Relaxed point defects in Zr2Sn2S7 (R-3m)

Each is one defect in a periodic cell, named by the atoms that it adds and removes. Nearby atoms may have rearranged, and its site needn't be the most stable one. Unless it was free, the lattice is the bulk crystal's, which may come from another functional.

One S vacancy (S48Sn14Zr14), relaxed in r2SCAN+rVV10:
76
Lattice="7.466 6.4657 0 -9.3325 3.2329 0 -14.932 4.3105 20.9332" pbc="T T T"
S -5.543 3.25 0
S 1.887 3.289 0.004
S 0.043 6.427 0.004
S 3.676 6.449 0
Sn 1.865 5.387 1.646
Sn -3.735 2.13 1.748
Sn 0.004 1.959 1.774
Sn -5.622 5.404 1.75
Sn -1.841 5.399 1.755
Sn -3.565 8.719 1.774
Sn -0.174 8.716 1.77
S 0.047 4.259 3.036
S 1.8 7.529 3.03
S -5.58 7.606 3.033
S -3.737 4.308 3.099
S -1.987 1.137 3.298
S -7.35 4.386 3.299
S -1.857 7.411 3.302
S -9.333 3.232 6.146
S -5.599 3.229 6.147
S -11.198 6.468 6.147
S -7.468 6.467 6.15
S -3.737 6.465 6.147
S 0.002 6.465 6.149
S -5.601 9.696 6.149
Zr -13.066 5.387 7.565
Zr -9.333 5.39 7.566
Zr -5.6 5.388 7.566
Zr -1.866 5.388 7.566
Zr -7.467 8.62 7.563
Zr -3.736 8.62 7.566
Zr 0.001 8.619 7.566
S -11.199 4.31 8.978
S -7.467 4.309 8.978
S -3.734 4.31 8.978
S -9.335 7.543 8.981
S -5.6 7.541 8.981
S -1.867 7.543 8.978
S -7.465 10.776 8.981
S -9.333 3.233 11.952
S -14.931 6.466 11.955
S -11.198 6.468 11.952
S -7.464 6.466 11.952
S -13.065 9.699 11.955
S -9.332 9.7 11.955
S -5.599 9.699 11.955
Zr -16.8 5.39 13.367
Zr -13.063 5.39 13.367
Zr -9.332 5.389 13.37
Zr -14.932 8.621 13.368
Zr -11.198 8.621 13.368
Zr -7.466 8.619 13.367
Zr -3.732 8.622 13.368
S -11.197 4.314 14.784
S -16.8 7.544 14.784
S -13.062 7.544 14.786
S -9.33 7.542 14.783
S -5.601 7.541 14.786
S -11.2 10.78 14.786
S -7.465 10.777 14.787
S -14.941 6.598 17.631
S -9.449 9.623 17.634
S -14.812 12.872 17.635
S -13.062 9.701 17.835
S -11.218 6.403 17.901
S -18.599 6.48 17.903
S -16.846 9.75 17.897
Sn -16.625 5.293 19.163
Sn -13.233 5.29 19.16
Sn -14.958 8.61 19.178
Sn -11.177 8.605 19.183
Sn -13.064 11.879 19.185
Sn -16.803 12.05 19.16
Sn -18.663 8.622 19.287
S -16.841 7.582 20.929
S -18.685 10.721 20.929
